Relaxed structures from a DFT study of the aqueous equilibrium [NbOF4(H2O)]⁻ ⇌ [NbOF4(OH)]²⁻ + H⁺

They can include metastable forms and fragments. Learned potentials proposed many of the starting structures.

A dissolved species (4 F, 1 H, 1 Nb and 2 O atoms, charge -2, singlet), relaxed in B3LYP-D4 in a continuum of water:
8
pbc="F F F"
Nb -0.09 -0.282 -0.26
F -1.053 0.865 1.225
F -0.712 1.145 -1.489
F 0.144 -1.611 1.194
F -1.892 -1.101 -0.526
O 1.494 0.773 0.316
O 0.793 -1.197 -1.484
H 1.315 1.409 1.025

A dissolved species (4 F, 1 H, 1 Nb and 2 O atoms, charge -2, singlet), relaxed in B3LYP-D4 in a continuum of water:
8
pbc="F F F"
Nb 0.049 0.258 -0.145
F 1.066 1.81 -0.903
F 0.528 -0.697 -1.816
F 1.931 -0.389 0.521
F 0.015 1.284 1.551
O -0.545 -1.418 0.754
O -1.55 0.767 -0.69
H -1.494 -1.615 0.728

A dissolved species with 12 outer waters (4 F, 25 H, 1 Nb and 14 O atoms, charge -2, singlet), relaxed in B3LYP-D4 in a continuum of water:
44
pbc="F F F"
Nb -1.788 -0.555 -0.284
F -3.123 0.92 0.515
F -2.308 0.26 -2.004
F -1.702 -1.167 1.596
F -3.436 -1.631 -0.387
O -0.4 0.816 0.08
O -0.675 -1.743 -0.968
H -0.475 1.482 0.801
O -2.443 3.514 0.926
H -2.761 2.619 0.678
H -1.666 3.31 1.481
O 2.9 -3.818 -0.937
H 3.78 -3.643 -0.57
H 2.633 -2.972 -1.375
O -1.284 -0.408 -4.506
H -1.719 -0.211 -3.654
H -0.356 -0.111 -4.359
O 0.852 -3.29 0.912
H 1.592 -3.581 0.333
H 0.271 -2.783 0.306
O 0.285 2.401 -2.097
H 0.018 1.849 -1.324
H 0.967 2.995 -1.751
O -0.085 -0.02 3.497
H -0.768 -0.428 2.928
H 0.749 -0.44 3.169
O 2.105 -1.27 2.364
H 1.658 -2.024 1.908
H 2.293 -0.646 1.629
O 2.256 0.338 0.095
H 1.286 0.558 0.083
H 2.718 1.18 -0.029
O 1.281 0.494 -3.869
H 1.559 -0.228 -3.261
H 0.981 1.211 -3.263
O -3.607 1.076 3.168
H -3.496 2.02 3.355
H -3.422 0.997 2.205
O 1.883 -1.47 -1.957
H 0.947 -1.638 -1.691
H 2.179 -0.822 -1.274
O -0.22 2.442 2.351
H 0.668 2.83 2.329
H -0.125 1.588 2.852

A dissolved species with 12 outer waters (4 F, 25 H, 1 Nb and 14 O atoms, charge -2, singlet), relaxed in B3LYP-D4 in a continuum of water:
44
pbc="F F F"
Nb -0.446 0.05 0.621
F -0.667 1.141 2.448
F -1.827 1.335 -0.004
F 0.662 -1.156 1.683
F -1.994 -0.975 1.371
O 1.02 1.296 0.301
O -0.315 -0.814 -0.928
H 1.206 2.011 0.959
O -1.979 -2.518 -2.283
H -1.347 -1.879 -1.872
H -1.417 -3.148 -2.758
O 1.488 -2.905 -1.159
H 0.878 -2.132 -1.117
H 1.499 -3.158 -2.094
O 1.049 -4.35 3.003
H 1.146 -5.253 3.34
H 0.671 -4.462 2.094
O 0.4 2.876 -3.379
H 0.624 1.913 -3.292
H 1.254 3.331 -3.336
O -2.501 -3.453 0.306
H -2.423 -3.212 -0.645
H -2.379 -2.596 0.766
O 3.134 0.675 -1.297
H 3.644 1.483 -1.455
H 2.415 0.944 -0.669
O -1.227 3.671 -1.291
H -0.628 3.393 -2.026
H -1.468 2.836 -0.84
O -0.041 5.141 0.666
H -0.436 4.627 -0.087
H 0.665 5.671 0.266
O 0.02 -4.625 0.478
H -0.885 -4.232 0.449
H 0.554 -4.06 -0.127
O 1.069 0.229 -3.114
H 0.473 -0.152 -2.432
H 1.907 0.356 -2.613
O -2.215 0.484 4.516
H -2.03 1.149 5.195
H -1.642 0.738 3.755
O 1.082 3.201 2.287
H 0.348 2.606 2.551
H 0.657 3.923 1.763
